Relaxed surfaces of BN (P-62c)

Miller indices refer to the conventional cell with roughly a = 6.6 Å, c = 6.8 Å. A slab's termination, or an adsorbate's site, needn't be the most stable one. Unless it was free, the lattice is the bulk crystal's, which may come from another functional.

A (0001) slab (28 B and 28 N atoms), relaxed in r2SCAN+D4:
56
Lattice="6.6091 0 0 -3.3046 5.7237 0 0 0 23.3772" pbc="T T F"
N 1.416 0.273 6.572
B 2.832 0.545 6.58
N 5.664 1.09 6.572
B 0.472 1.363 6.576
N 3.305 1.908 6.583
B 4.721 2.18 6.58
N 0.944 2.726 6.581
B 2.36 2.998 6.58
N -1.416 3.543 6.581
B 0 3.816 6.584
N 2.833 4.361 6.572
B -2.36 4.634 6.576
N 0.472 5.178 6.581
B 1.888 5.451 6.576
B 5.193 0.273 9.987
N 3.777 0.546 9.987
B 0.945 1.09 9.987
N -0.47 1.364 9.986
B 3.305 1.908 9.987
N 1.889 2.18 9.987
B -0.944 2.726 9.987
N 4.248 2.998 9.987
B 1.416 3.543 9.987
N 0 3.816 9.987
B 3.776 4.361 9.987
N 2.359 4.634 9.986
B -0.472 5.178 9.987
N -1.888 5.449 9.986
N 1.416 0.274 13.391
B 2.833 0.545 13.39
N 5.663 1.089 13.391
B 0.471 1.363 13.391
N 3.305 1.908 13.39
B 4.721 2.18 13.39
N 0.944 2.726 13.39
B 2.361 2.998 13.39
N -1.416 3.544 13.39
B 0 3.816 13.39
N 2.834 4.36 13.391
B -2.36 4.634 13.391
N 0.472 5.178 13.39
B 1.888 5.45 13.391
B 5.193 0.273 16.802
N 3.777 0.545 16.796
B 0.944 1.09 16.802
N -0.471 1.363 16.805
B 3.305 1.908 16.793
N 1.888 2.18 16.796
B -0.944 2.726 16.797
N 4.249 2.998 16.796
B 1.416 3.543 16.797
N 0 3.816 16.795
B 3.776 4.361 16.802
N 2.36 4.634 16.805
B -0.472 5.179 16.797
N -1.888 5.45 16.805
